Relaxed point defects in HfGe2O6 (C2/c)

Each is one defect in a periodic cell, named by the atoms that it adds and removes. Nearby atoms may have rearranged, and its site needn't be the most stable one. Unless it was free, the lattice is the bulk crystal's, which may come from another functional.

One interstitial Li atom (Ge16Hf8LiO48, charge +1), loosely relaxed in r2SCAN:
73
Lattice="-10.1874 0 0.0137 -1.8772 9.2965 5.3284 1.8772 9.2965 -5.3284" pbc="T T T"
O -4.53 9.24 -5.242
O -7.32 8.654 -4.691
Ge -1.572 8.486 -4.097
Ge -5.633 8.571 -4.054
Hf -8.727 10.247 -4.058
O -0.051 11.473 -3.929
O -5.169 6.906 -3.793
O 0.102 8.635 -3.447
O -2.609 9.486 -3.091
O -7.894 13.79 -2.725
O -5.459 9.5 -2.58
O -0.498 4.484 -2.299
O -0.557 13.679 -2.275
O -8.275 9.834 -2.043
O -3.226 5.226 -1.914
O -3.261 14.512 -1.895
O -8.193 7.025 -1.589
O -3.115 2.406 -1.364
Hf -9.685 8.305 -1.388
Ge -2.562 10.02 -1.427
Ge -6.624 10.064 -1.385
O -3.187 11.647 -1.381
Hf -4.598 3.665 -1.262
Ge -1.567 5.421 -1.255
Ge -7.674 14.739 -1.269
Ge -1.592 14.714 -1.313
O -6.17 2.474 -1.245
Ge -7.672 5.394 -1.238
O -0.998 7.067 -1.243
Hf -4.654 12.923 -1.246
O -0.864 16.301 -1.161
O -6.215 11.735 -1.084
O -0.885 9.873 -0.777
O -6.012 5.211 -0.613
O -6.03 14.506 -0.607
O -3.547 8.956 -0.431
O -8.808 4.687 -0.11
O -8.804 14.214 0.013
O -6.408 9.098 0.062
O -1.474 4.814 0.384
O -1.492 14.216 0.39
O -9.206 8.714 0.613
O -4.182 4.04 0.76
O -4.174 13.341 0.752
O -9.06 11.495 1.089
Li -10.193 15.354 1.07
O -9.084 2.179 1.17
Hf -10.611 10.265 1.237
O -4.019 16.136 1.249
Ge -7.548 8.496 1.26
Ge -3.479 8.495 1.253
Ge -8.633 3.844 1.421
Ge -2.514 3.818 1.392
Hf -5.583 5.602 1.412
O -4.076 6.859 1.385
O -1.877 11.553 1.377
Ge -8.544 13.116 1.398
Ge -2.52 13.168 1.399
Hf -5.551 14.939 1.398
O -7.123 6.818 1.494
O -1.804 8.699 1.892
O -6.904 13.349 2.03
O -6.974 4.052 2.067
O -4.462 9.573 2.233
O -9.683 13.953 2.481
O -7.336 9.402 2.743
O -10.136 9.882 3.256
O -9.975 7.108 3.779
Hf -11.502 8.343 3.902
Ge -8.473 10.087 3.896
Ge -4.388 10.067 3.91
O -2.719 9.869 4.56
O -5.399 9.021 4.897

One interstitial Li atom (Ge16Hf8LiO48, charge -1), loosely relaxed in r2SCAN:
73
Lattice="-10.1874 0 0.0137 -1.8772 9.2965 5.3284 1.8772 9.2965 -5.3284" pbc="T T T"
O -4.579 9.185 -5.139
O -7.338 8.622 -4.623
Ge -5.669 8.505 -3.954
Ge -1.625 8.461 -3.981
Hf -8.744 10.204 -4.013
O -0.072 11.439 -3.873
O -5.236 6.832 -3.714
O 0.062 8.619 -3.363
O -2.631 9.489 -2.967
O -5.506 9.377 -2.452
O -0.464 4.599 -2.368
O -0.577 13.717 -2.312
O -8.284 9.801 -1.977
O -3.227 5.19 -1.876
O -3.269 14.5 -1.949
O -8.253 6.948 -1.559
Ge -7.616 15.111 -1.46
Ge -7.668 5.289 -1.383
O -3.174 11.704 -1.367
Ge -1.592 14.828 -1.394
O -3.098 2.333 -1.324
Hf -4.635 3.56 -1.295
Ge -1.574 5.416 -1.26
Hf -9.687 8.27 -1.308
Ge -6.646 10.02 -1.274
Ge -2.541 10.071 -1.313
Hf -4.676 12.956 -1.261
O -1.05 7.077 -1.146
O -6.169 2.379 -1.04
O -6.149 11.678 -1.04
O -6.029 5.163 -0.652
O -0.864 9.894 -0.698
O -6.103 14.563 -0.612
O -9.15 15.461 -0.619
O -3.564 9.087 -0.278
O -8.767 4.572 -0.199
O -6.514 9.078 0.188
O -1.429 4.698 0.338
O -1.473 14.347 0.326
O -4.184 4.006 0.743
O -9.253 8.663 0.676
O -4.144 13.394 0.717
Ge -8.455 13.01 0.991
Li -10.036 15.314 1.05
O -4.076 6.807 1.24
O -9.149 2.193 1.263
O -1.853 11.624 1.343
Ge -2.466 13.254 1.333
Ge -2.529 3.789 1.376
Ge -8.658 3.863 1.399
Hf -5.589 5.566 1.352
Ge -7.636 8.443 1.41
Ge -3.449 8.436 1.356
Hf -10.613 10.259 1.373
O -9.021 11.328 1.413
Hf -5.629 14.852 1.44
O -4.108 16.126 1.368
O -7.112 6.784 1.561
O -6.991 4.025 2.048
O -1.771 8.632 1.952
O -6.845 13.249 2.069
O -4.493 9.462 2.332
O -9.555 13.937 2.324
O -9.725 4.637 2.57
O -7.364 9.388 2.855
O -9.506 7.483 3.284
O -10.256 9.908 3.435
O -3.067 7.227 3.879
Hf -11.401 8.105 3.961
Ge -8.554 10.032 3.985
Ge -4.377 9.983 4.002
O -2.706 9.797 4.634
O -5.446 9.019 5.018

One interstitial Li atom (Ge16Hf8LiO48, atomic moments summing to 0.8 μB), loosely relaxed in r2SCAN:
73
Lattice="-10.1874 0 0.0137 -1.8772 9.2965 5.3284 1.8772 9.2965 -5.3284" pbc="T T T"
O -4.557 9.2 -5.156
O -7.315 8.625 -4.623
Ge -1.605 8.472 -4.013
Hf -8.736 10.205 -4.03
Ge -5.644 8.544 -3.946
O -0.075 11.426 -3.888
O -5.181 6.879 -3.68
O 0.075 8.61 -3.379
O -2.637 9.462 -2.993
O -5.49 9.472 -2.475
O -0.457 4.585 -2.368
O -0.574 13.696 -2.3
O -8.292 9.806 -1.991
O -3.221 5.167 -1.893
O -3.276 14.482 -1.927
O -8.244 6.973 -1.577
Ge -7.581 15.118 -1.479
O -3.22 11.655 -1.358
Ge -1.597 14.79 -1.376
Hf -4.602 3.563 -1.261
Ge -7.655 5.343 -1.316
Ge -1.566 5.402 -1.259
Hf -9.703 8.286 -1.32
Ge -6.661 10.038 -1.278
Ge -2.581 10.027 -1.335
O -1.04 7.061 -1.157
Hf -4.692 12.928 -1.248
O -6.176 2.413 -1.115
O -6.219 11.709 -1.005
O -0.901 9.868 -0.705
O -6.011 5.176 -0.641
O -6.115 14.55 -0.586
O -9.069 15.428 -0.532
O -3.571 9.011 -0.305
O -8.772 4.589 -0.187
O -6.498 9.045 0.15
O -1.437 4.696 0.343
O -1.457 14.287 0.333
O -9.25 8.687 0.663
O -4.16 13.382 0.726
O -4.188 3.985 0.753
Li -10.122 15.424 1.077
O -9.142 2.193 1.242
O -9.063 11.394 1.234
O -4.059 6.775 1.282
Ge -3.45 8.413 1.343
Ge -8.488 13.049 1.255
Ge -2.485 13.23 1.342
O -4.063 16.125 1.329
Ge -2.522 3.778 1.385
Ge -8.659 3.858 1.409
Hf -5.59 5.56 1.383
Ge -7.627 8.442 1.383
Hf -10.657 10.229 1.351
O -1.873 11.598 1.364
Hf -5.585 14.902 1.436
O -7.123 6.777 1.56
O -1.775 8.623 1.957
O -6.996 4.021 2.061
O -6.873 13.278 2.053
O -4.49 9.44 2.315
O -9.596 13.986 2.361
O -9.737 4.606 2.593
O -7.367 9.44 2.799
O -9.526 7.483 3.263
O -10.233 9.928 3.392
O -3.021 7.179 3.937
Hf -11.398 8.108 3.987
Ge -8.541 10.042 3.973
Ge -4.359 9.977 3.974
O -4.973 11.623 3.977
O -2.691 9.788 4.614
O -5.437 9.026 4.991

One interstitial Mg atom (Ge16Hf8MgO48, charge +2), loosely relaxed in r2SCAN:
73
Lattice="-10.1874 0 0.0137 -1.8772 9.2965 5.3284 1.8772 9.2965 -5.3284" pbc="T T T"
O -4.692 9.248 -5.037
O -7.475 8.723 -4.631
O -2.49 7.196 -3.996
Ge -5.834 8.416 -3.981
Ge -1.815 8.806 -3.971
Hf 1.363 10.287 -3.985
O -0.137 11.521 -3.846
O -0.104 8.788 -3.382
O -2.719 9.931 -2.94
O -0.443 13.998 -2.505
O -5.607 9.089 -2.382
O -3.234 5.236 -2.027
O -8.319 9.849 -1.995
O -3.22 14.485 -2.036
O -8.19 7.008 -1.665
Hf 0.464 8.25 -1.455
Hf -4.58 3.617 -1.409
Ge -1.552 5.316 -1.447
Ge -7.584 5.414 -1.407
Ge -1.564 14.751 -1.385
O -0.967 6.952 -1.344
Ge -6.653 10.033 -1.338
O -6.069 11.685 -1.314
Hf -4.692 13.056 -1.326
Ge -7.715 14.776 -1.343
O -6.016 2.304 -1.245
Ge -2.571 10.229 -1.221
O -1.105 16.431 -1.235
O -5.951 5.195 -0.776
O -3.015 11.912 -0.832
O -0.899 9.843 -0.697
O -6.042 14.551 -0.71
O -8.67 4.379 -0.397
O -3.634 9.197 -0.281
O -8.79 13.864 -0.279
O -1.335 4.573 0.126
O -1.429 14.06 0.224
O -6.54 9.434 0.304
O -4.13 4.051 0.612
O -9.251 8.565 0.599
O -4.231 13.516 0.687
O -9.207 2.258 1.109
O -9.016 11.37 1.092
Ge -2.559 13.003 1.058
O -7.071 6.756 1.239
O -4.006 6.832 1.195
Ge -8.566 13.049 1.25
Ge -8.607 3.881 1.332
Ge -2.472 3.889 1.281
Hf -5.495 5.579 1.264
Ge -7.586 8.417 1.277
Ge -3.497 8.492 1.318
Hf -10.507 10.106 1.264
Hf -5.626 15.019 1.345
O -7.33 16.013 1.433
O -1.697 11.547 1.623
O -6.938 4.046 1.946
O -6.947 13.336 1.928
O -1.826 8.72 1.961
O -9.665 4.829 2.35
O -4.6 9.304 2.416
O -9.705 13.589 2.54
O -2.409 13.613 2.811
O -7.627 8.95 2.938
O -10.248 10.127 3.428
Mg -11.136 12.312 3.452
O -4.856 11.806 3.728
O -10.127 7.137 3.897
Ge -4.452 10.127 3.949
Hf -1.473 8.345 4
Ge -8.521 9.977 4.037
O -2.783 9.979 4.598
O -5.625 9.439 5.054

One interstitial Mg atom (Ge16Hf8MgO48), loosely relaxed in r2SCAN:
73
Lattice="-10.1874 0 0.0137 -1.8772 9.2965 5.3284 1.8772 9.2965 -5.3284" pbc="T T T"
O -4.659 9.37 -5.085
O -7.371 8.698 -4.68
Ge -5.711 8.456 -4.01
Hf 1.405 10.25 -4.005
Ge -1.601 8.36 -3.922
O -0.093 11.485 -3.798
O 0.057 8.674 -3.331
O -2.714 9.274 -2.913
O -0.67 4.329 -2.422
O -5.573 9.153 -2.406
O -0.558 13.817 -2.267
O -8.29 9.855 -1.992
O -3.232 14.631 -2.015
O -3.236 5.103 -1.889
O -8.166 7.015 -1.582
O -3.099 11.693 -1.537
Ge -1.561 15.04 -1.457
Ge -6.62 10.126 -1.382
O -6.099 11.788 -1.353
Ge -1.562 5.338 -1.278
Ge -7.642 5.386 -1.283
Hf -9.66 8.276 -1.329
Ge -2.585 10.035 -1.341
Hf -4.53 13.001 -1.33
Ge -7.658 14.712 -1.279
O -3.339 2.157 -1.221
O -6.275 2.519 -1.188
Hf -4.616 3.602 -1.198
O -0.933 6.97 -1.211
O -0.88 9.854 -0.76
O -5.988 5.211 -0.692
O -5.986 14.543 -0.672
O -3.621 18.1 -0.275
O -8.788 4.632 -0.199
O -3.608 9.325 -0.117
O -8.714 13.869 -0.138
O -1.348 15.173 0.229
O -1.45 4.681 0.343
O -6.491 9.538 0.26
O -9.204 8.721 0.658
O -4.195 13.257 0.68
O -4.19 4.019 0.784
O -3.995 6.797 0.955
O -9.142 2.197 1.179
Hf -10.587 10.349 1.204
O -8.895 11.383 1.2
O -1.565 11.956 1.173
Hf -5.561 5.673 1.31
Ge -7.534 8.631 1.329
Ge -8.611 3.85 1.38
O -7.02 6.964 1.383
Ge -3.451 8.398 1.414
Ge -8.443 13.042 1.374
Hf -5.508 14.819 1.368
O -7.028 16.101 1.424
Ge -2.527 3.842 1.452
Mg -1.22 13.88 1.532
O -3.983 15.999 1.465
O -1.807 8.991 1.895
Ge -3.333 12.066 1.95
O -6.945 4.124 1.956
O -6.851 13.28 2.069
O -4.704 9.19 2.391
O -9.719 4.65 2.484
O -9.651 13.856 2.454
O -7.44 9.291 2.946
O -2.92 7.342 3.281
O -10.201 9.931 3.297
O -10.141 7.049 3.886
Hf -11.528 8.421 3.926
Ge -4.547 9.839 4.008
Ge -8.562 10.129 4.006
O -2.854 9.808 4.647

One interstitial Mg atom (Ge16Hf8MgO48, charge +1, atomic moments summing to 0.8 μB), loosely relaxed in r2SCAN:
73
Lattice="-10.1874 0 0.0137 -1.8772 9.2965 5.3284 1.8772 9.2965 -5.3284" pbc="T T T"
O -4.614 9.127 -5.109
O -7.397 8.704 -4.65
Ge -5.758 8.428 -3.969
Ge -1.671 8.569 -4.013
Hf -8.749 10.314 -3.998
O -5.317 6.746 -3.786
O 0.001 11.621 -3.846
O 0.01 8.766 -3.418
O -2.734 9.421 -2.921
O -0.72 4.304 -2.391
O -5.551 9.232 -2.429
O -0.561 13.957 -2.277
O -8.292 9.869 -2.004
O -3.285 14.595 -1.974
O -3.252 5.234 -1.931
O -8.163 7.031 -1.623
O -0.948 7.015 -1.399
Hf -9.673 8.31 -1.421
Ge -6.629 10.102 -1.351
Ge -1.638 15.068 -1.393
Hf -4.562 3.618 -1.261
Ge -7.618 5.42 -1.275
Ge -1.593 5.408 -1.289
Ge -2.588 10.033 -1.291
O -3.146 11.689 -1.346
Hf -4.59 12.982 -1.271
Ge -7.729 14.622 -1.268
O -5.923 2.234 -1.216
O -6.145 11.771 -1.238
O -5.968 5.105 -0.709
O -0.872 9.868 -0.74
O -6.052 14.528 -0.642
O -8.764 4.618 -0.217
O -3.565 9.112 -0.179
O -8.767 13.726 -0.155
O -6.504 9.414 0.252
O -1.454 15.032 0.298
O -1.454 4.909 0.374
O -9.241 8.656 0.603
O -4.129 4.001 0.734
O -4.28 13.26 0.789
O -4.061 6.785 1.134
O -9.063 2.184 1.167
O -7.096 6.771 1.201
Ge -7.576 8.449 1.243
O -4.146 16.239 1.172
Hf -5.559 5.561 1.329
Hf -10.568 10.251 1.253
O -8.918 11.335 1.276
O -1.66 11.825 1.337
Ge -8.597 3.85 1.367
Ge -3.444 8.386 1.446
Ge -8.434 12.992 1.391
Hf -5.569 14.944 1.36
Ge -2.471 3.961 1.454
Mg -1.171 13.773 1.595
O -1.762 8.856 1.915
O -6.94 4.048 2.003
Ge -3.396 12.193 1.995
O -6.842 13.288 2.055
O -4.545 9.481 2.319
O -9.735 4.608 2.468
O -9.623 13.801 2.499
O -7.433 8.945 2.915
O -10.114 9.826 3.322
O -3.083 7.446 3.486
O -4.76 11.788 3.75
O -10.247 6.945 3.941
Hf -11.532 8.387 3.972
Ge -8.436 9.906 3.987
Ge -4.406 10.039 3.971
O -2.749 9.928 4.623
O -5.572 9.382 5.082

One interstitial Ag atom (AgGe16Hf8O48, charge +1), loosely relaxed in r2SCAN:
73
Lattice="-10.1874 0 0.0137 -1.8772 9.2965 5.3284 1.8772 9.2965 -5.3284" pbc="T T T"
O -4.545 9.282 -5.172
O -7.328 8.682 -4.661
Ge -1.596 8.502 -4.047
Ge -5.639 8.556 -4.02
Hf -8.738 10.279 -4.021
O -0.055 11.498 -3.907
O -5.2 6.879 -3.815
O 0.086 8.655 -3.404
O -2.623 9.495 -3.032
O -5.482 9.395 -2.498
O -0.494 4.541 -2.314
O -0.543 13.713 -2.281
O -8.286 9.836 -2.009
O -3.234 5.233 -1.908
O -3.265 14.532 -1.906
O -8.199 7.02 -1.516
O -3.104 2.412 -1.36
Ge -6.632 10.072 -1.354
Ge -2.548 10.064 -1.38
O -3.137 11.704 -1.37
Hf -4.6 3.663 -1.258
Ge -1.577 5.443 -1.256
Hf -9.697 8.321 -1.327
Hf -4.639 12.947 -1.25
Ge -7.674 14.719 -1.257
Ge -1.596 14.722 -1.317
O -6.161 2.466 -1.206
Ge -7.673 5.369 -1.216
O -1.021 7.095 -1.218
O -0.96 16.354 -1.244
O -6.187 11.744 -1.133
O -0.874 9.894 -0.737
O -6.006 5.216 -0.613
O -6.019 14.517 -0.609
O -3.57 9.054 -0.372
O -8.813 4.659 -0.101
O -8.804 14.084 -0.05
O -6.433 9.197 0.147
O -1.466 4.818 0.374
O -1.509 14.191 0.366
O -9.222 8.706 0.664
O -4.181 4.044 0.762
O -4.187 13.34 0.766
O -9.067 2.168 1.21
O -9.049 11.472 1.162
O -4.057 6.855 1.325
Ge -7.558 8.507 1.306
Ge -3.479 8.501 1.282
Hf -10.613 10.278 1.287
Ag -10.338 15.925 1.317
O -4.037 16.149 1.285
Ge -8.617 3.838 1.436
Ge -2.514 3.846 1.392
Hf -5.572 5.613 1.405
O -1.895 11.553 1.416
Ge -8.564 13.119 1.407
Ge -2.527 13.173 1.404
Hf -5.558 14.927 1.403
O -7.111 6.831 1.49
O -1.804 8.706 1.915
O -6.919 13.354 2.042
O -6.956 4.056 2.061
O -4.49 9.518 2.295
O -9.703 13.882 2.535
O -9.757 4.536 2.577
O -7.362 9.344 2.828
O -10.154 9.88 3.307
O -10.018 7.088 3.838
Hf -11.526 8.34 3.921
Ge -8.491 10.09 3.945
Ge -4.397 10.066 3.952
O -2.729 9.872 4.604
O -5.426 9.057 4.956

One interstitial Ag atom (AgGe16Hf8O48, charge +3), loosely relaxed in r2SCAN:
73
Lattice="-10.1874 0 0.0137 -1.8772 9.2965 5.3284 1.8772 9.2965 -5.3284" pbc="T T T"
O -4.935 9.568 -4.951
O -7.485 8.362 -4.434
O -7.306 11.416 -4.072
Ge -1.689 8.51 -3.986
O -5.108 6.882 -3.873
Hf 1.292 10.289 -3.875
Ge -5.725 8.495 -3.817
O -0.154 11.554 -3.792
O -0.036 8.681 -3.3
O -2.885 9.038 -2.816
O -0.314 4.906 -2.658
O -0.35 14.069 -2.545
O -5.693 9.183 -2.222
O -3.124 5.227 -2.119
O -3.251 14.297 -2.023
O -8.433 9.877 -1.874
Ge -1.63 14.956 -1.745
O -8.299 7.03 -1.464
Ge -7.617 14.744 -1.48
O -2.938 2.541 -1.446
Hf -4.501 3.713 -1.42
Ge -7.641 5.428 -1.364
Ge -1.486 5.425 -1.432
Hf -4.664 12.838 -1.359
O -5.959 2.411 -1.302
O -3.402 11.375 -1.319
Hf 0.4 8.306 -1.249
Ge -2.763 9.756 -1.224
Ge -6.786 10.149 -1.223
O -6.356 11.837 -1.249
O -1.119 7.092 -1.129
O -0.975 16.443 -0.911
O -5.971 5.233 -0.757
O -5.982 14.537 -0.786
O -1.06 9.79 -0.618
O -8.618 4.29 -0.458
O -8.719 13.934 -0.349
O -3.725 0.207 -0.093
O -3.706 8.714 -0.14
O -1.254 4.517 0.048
O -1.382 14.177 0.039
O -6.607 9.602 0.432
O -4.058 4.221 0.59
O -4.115 13.37 0.592
O -9.28 8.725 0.754
Ag -10.403 15.668 0.803
O -3.932 16.143 0.975
Ge -8.602 3.766 1.228
Ge -2.403 3.936 1.236
O -9.136 11.56 1.201
Ge -8.467 13.153 1.194
Ge -2.465 13.262 1.222
Hf -5.476 14.963 1.204
Hf -5.629 5.506 1.304
O -6.974 6.896 1.309
Hf -0.465 10.321 1.304
Ge -7.606 8.529 1.399
O -1.906 11.637 1.403
Ge -3.541 8.431 1.567
O -6.934 3.991 1.896
O -6.857 13.361 1.885
O -3.979 6.731 1.956
O -1.867 8.768 2.114
O -9.615 4.815 2.22
O -9.523 14.315 2.182
O -4.632 9.384 2.539
O -7.539 8.95 3.102
O -10.152 10 3.367
O -10.113 7.096 3.844
Hf -11.398 8.528 4.04
Ge -8.464 10.094 4.053
Ge -4.428 10.158 4.099
O -2.765 9.857 4.748

One interstitial Ag atom (AgGe16Hf8O48, charge -1), loosely relaxed in r2SCAN:
73
Lattice="-10.1874 0 0.0137 -1.8772 9.2965 5.3284 1.8772 9.2965 -5.3284" pbc="T T T"
O -4.702 9.455 -5.104
O -7.417 8.695 -4.639
Ge -1.662 8.622 -4.078
Ge -5.744 8.578 -4
Hf 1.379 10.307 -4.024
O -5.15 6.937 -3.859
O -0.061 11.603 -3.863
O -0.008 8.754 -3.365
O -2.782 9.295 -2.903
O -0.529 4.677 -2.508
O -5.62 9.296 -2.401
O -0.568 13.955 -2.347
O -3.224 5.301 -1.991
O -8.358 9.943 -1.986
O -3.248 14.606 -2.027
O -8.276 7.12 -1.492
O -3.24 11.653 -1.464
Ge -6.695 10.227 -1.362
Hf -4.563 13.053 -1.358
Hf -4.576 3.704 -1.338
Ge -7.647 5.501 -1.301
Ge -1.575 5.489 -1.318
Hf 0.432 8.432 -1.291
Ge -2.673 10.005 -1.305
O -6.194 11.897 -1.334
Ge -7.696 14.671 -1.3
O -6.115 2.499 -1.23
O -1.047 7.142 -1.226
Ge -1.571 15.003 -1.246
O -5.985 5.275 -0.717
O -0.975 9.959 -0.692
O -6.012 14.573 -0.675
O -8.736 4.584 -0.273
O -8.73 13.712 -0.25
O -3.642 9.18 -0.124
O -1.427 4.732 0.243
O -6.571 9.633 0.277
O -4.168 4.052 0.673
O -9.284 8.826 0.675
O -1.219 12.449 0.745
O -4.142 13.333 0.703
O -3.942 6.761 1.007
Ag -1.098 15.208 1.112
O -4.048 16.248 1.084
O -9.124 2.213 1.19
Ge -8.596 3.87 1.332
Hf -5.536 5.689 1.306
O -7.006 6.996 1.296
Ge -7.613 8.646 1.294
Hf -0.676 10.562 1.319
Hf -5.533 14.983 1.315
Ge -2.522 3.959 1.399
Ge -8.578 13.085 1.381
Ge -3.402 8.367 1.466
O -9.007 11.405 1.454
Ge -2.733 12.678 1.627
O -1.671 8.735 1.83
O -6.935 4.115 1.936
O -6.92 13.413 1.982
O -2.65 11.038 2.238
O -9.685 4.756 2.393
O -4.688 9.159 2.415
O -9.612 14.155 2.376
O -7.516 9.171 2.962
O -2.982 7.353 3.416
O -10.266 9.99 3.361
O -4.938 11.793 3.709
Ge -4.361 10.139 3.828
Hf -11.543 8.401 3.914
Ge -8.58 10.161 3.945
O -10.165 7.018 3.981
O -2.792 9.845 4.661
O -5.492 9.513 5.084

One interstitial Ag atom (AgGe16Hf8O48, charge -3), loosely relaxed in r2SCAN:
73
Lattice="-10.1874 0 0.0137 -1.8772 9.2965 5.3284 1.8772 9.2965 -5.3284" pbc="T T T"
O -7.461 8.792 -4.661
Ge -5.744 8.616 -4.108
Ge -1.678 8.48 -4.006
Hf 1.352 10.384 -4.041
O -5.23 6.964 -3.911
O -0.105 11.656 -3.779
O 0.007 8.744 -3.391
O -2.731 9.384 -2.937
O -0.456 4.561 -2.557
O -5.62 9.352 -2.504
O -0.525 14.146 -2.381
O -3.221 5.262 -1.958
O -8.365 9.988 -2.02
O -3.237 14.652 -1.957
O -8.183 7.221 -1.474
O -3.249 11.682 -1.469
Ge -1.502 5.389 -1.434
Ge -6.683 10.257 -1.439
O -6.205 11.927 -1.435
Hf -4.619 3.745 -1.285
Ge -7.603 5.581 -1.286
O -0.962 7.069 -1.283
Hf 0.442 8.423 -1.325
Ge -2.64 10.056 -1.306
Hf -4.596 13.111 -1.27
Ge -7.726 14.686 -1.293
O -8.496 16.26 -1.303
Ge -1.561 15.127 -1.231
O -6.165 2.587 -0.956
O -6.027 14.749 -0.776
O -5.962 5.352 -0.658
O -0.933 9.95 -0.735
O -8.724 4.701 -0.256
O -3.608 9.082 -0.241
O -8.508 13.542 -0.242
O -6.623 0.163 0.072
O -1.413 4.704 0.19
O -6.538 9.656 0.202
O -9.225 8.845 0.65
O -4.167 4.127 0.741
O -4.585 13.29 0.703
O -10.46 12.404 0.863
O -3.98 6.838 1.086
Ge -2.394 12.891 1.076
Ag -1.027 15.282 1.134
O -9.188 2.312 1.151
Ge -8.601 3.952 1.336
O -6.981 7.056 1.307
Ge -7.547 8.716 1.296
Hf -0.479 10.473 1.322
Hf -5.658 14.87 1.339
O -4.078 16.118 1.257
Ge -2.502 4.041 1.408
Hf -5.536 5.724 1.368
Ge -3.391 8.456 1.429
Ge -8.775 12.95 1.421
O -2.331 11.146 1.65
O -1.652 8.666 1.819
O -8.666 11.192 1.928
O -6.955 4.197 1.957
O -7.077 13.432 2.101
O -4.639 9.411 2.283
O -9.722 4.832 2.368
O -9.564 14.282 2.395
O -7.473 9.131 3.001
O -10.299 9.966 3.377
O -3.159 7.546 3.479
Ge -8.56 10.309 3.792
Hf -1.42 8.451 3.911
Ge -4.499 10.047 3.907
O -5.101 11.683 3.887
O -2.843 9.992 4.615
O -5.508 9.144 5.036

One interstitial Ag atom (AgGe16Hf8O48, charge -2, atomic moments summing to 0.8 μB), loosely relaxed in r2SCAN:
73
Lattice="-10.1874 0 0.0137 -1.8772 9.2965 5.3284 1.8772 9.2965 -5.3284" pbc="T T T"
O -7.454 8.764 -4.671
Ge -5.739 8.609 -4.116
Hf 1.378 10.38 -4.064
Ge -1.668 8.539 -4.013
O -5.173 6.968 -3.929
O -0.089 11.644 -3.834
O 0.023 8.752 -3.406
O -2.689 9.513 -2.971
O -0.487 4.457 -2.463
O -5.614 9.325 -2.511
O -0.557 14.066 -2.349
O -3.213 5.26 -1.968
O -8.356 9.997 -2.027
O -3.266 14.656 -1.972
Ge -1.519 5.399 -1.393
O -8.152 7.265 -1.441
Ge -6.674 10.203 -1.426
O -3.139 11.8 -1.43
O -6.147 11.859 -1.369
Hf -4.621 3.743 -1.309
Ge -7.583 5.623 -1.27
O -0.931 7.059 -1.329
Hf 0.455 8.437 -1.343
Ge -2.598 10.146 -1.331
Hf -4.611 13.107 -1.321
Ge -7.773 14.617 -1.269
O -8.474 16.223 -1.295
Ge -1.602 15.028 -1.2
O -6.187 2.592 -1.058
O -5.941 5.357 -0.662
O -0.908 9.98 -0.733
O -6.072 14.617 -0.707
O -8.719 4.72 -0.271
O -3.622 9.135 -0.342
O -8.644 13.498 -0.249
O -6.621 0.191 0.086
O -1.421 4.786 0.248
O -6.527 9.558 0.195
O -4.163 4.137 0.718
O -9.265 8.831 0.658
O -4.302 13.378 0.682
O -9.158 2.303 1.127
O -3.984 6.902 1.106
O -0.426 12.469 1.102
Ge -2.444 12.889 1.224
Ag -1.064 15.203 1.156
Ge -8.598 3.951 1.31
O -7.022 7.014 1.323
Ge -3.432 8.552 1.322
Ge -7.583 8.678 1.29
Hf -0.499 10.459 1.321
Hf -5.622 14.898 1.343
O -4.083 16.179 1.275
Ge -2.51 4.021 1.409
Hf -5.519 5.746 1.358
Ge -8.793 12.972 1.447
O -2.451 11.114 1.498
O -1.724 8.702 1.839
O -8.691 11.193 1.783
O -6.952 4.184 1.945
O -7.044 13.429 2.05
O -4.652 9.368 2.312
O -9.721 4.769 2.391
O -9.499 14.382 2.385
O -7.489 9.138 2.982
O -10.301 9.955 3.351
O -3.126 7.448 3.657
Ge -8.577 10.281 3.798
Hf -1.43 8.401 3.911
Ge -4.483 10.066 3.908
O -5.076 11.707 3.852
O -2.82 9.994 4.587
O -5.519 9.189 5.026

One interstitial Ag atom (AgGe16Hf8O48, atomic moments summing to 0.7 μB), loosely relaxed in r2SCAN:
73
Lattice="-10.1874 0 0.0137 -1.8772 9.2965 5.3284 1.8772 9.2965 -5.3284" pbc="T T T"
O -4.703 9.336 -4.935
O -7.443 8.622 -4.612
Ge -5.783 8.367 -3.955
Ge -1.589 8.446 -4.04
Hf -8.714 10.313 -3.997
O 0.038 9.034 -3.204
O -2.709 9.219 -2.845
O -0.534 4.736 -2.57
O -0.436 13.887 -2.49
O -5.655 8.838 -2.274
O -3.289 5.263 -2.077
O -3.217 14.517 -2.041
O -8.254 9.947 -1.932
Ge -1.639 5.568 -1.46
O -2.997 11.77 -1.498
Hf -4.618 3.633 -1.383
O -1.052 7.209 -1.375
Hf -4.591 12.928 -1.427
Ge -7.725 14.643 -1.443
Ge -1.566 14.612 -1.381
Ge -7.663 5.528 -1.308
O -8.227 7.178 -1.313
Hf -9.731 8.484 -1.26
Ge -6.589 9.953 -1.286
Ge -2.574 10.075 -1.343
O -5.95 11.568 -1.35
O -6.075 2.354 -1.165
O -1.012 16.255 -1.122
O -6.071 14.405 -0.801
O -5.996 5.236 -0.737
O -0.949 9.931 -0.577
O -8.721 4.505 -0.35
O -8.821 13.817 -0.336
O -3.725 9.404 -0.176
O -3.743 0.27 -0.095
O -1.451 4.988 0.175
O -1.461 13.8 0.187
O -6.55 9.453 0.392
O -4.132 4.088 0.612
O -4.251 13.296 0.624
O -9.281 8.793 0.778
O -4.412 16.234 0.993
O -8.953 2.105 1.126
O -4.037 6.894 1.144
O -1.782 2.379 1.244
Ge -8.544 3.79 1.246
Ge -2.441 3.977 1.206
Hf -5.674 14.847 1.222
Hf -5.527 5.638 1.273
Ge -2.627 13.051 1.308
Ge -8.716 13.273 1.321
O -7.3 15.962 1.302
O -7.084 6.832 1.385
Ge -7.624 8.495 1.404
Ge -3.568 8.567 1.353
Hf -0.526 10.28 1.445
O -9.361 11.661 1.379
Ag -1.211 15.997 1.429
O -2.15 11.413 1.608
O -6.9 4.058 1.897
O -1.901 8.688 2.014
O -7.048 13.297 1.964
O -9.71 4.551 2.327
O -9.703 14.358 2.319
O -4.666 9.218 2.554
O -7.506 9.06 3.051
O -10.208 9.837 3.444
O -4.887 11.809 3.739
O -10.117 7.01 3.764
Hf -1.421 8.267 3.996
Ge -4.465 10.129 4.047
Ge -8.536 10.006 4.111
O -2.793 9.832 4.651
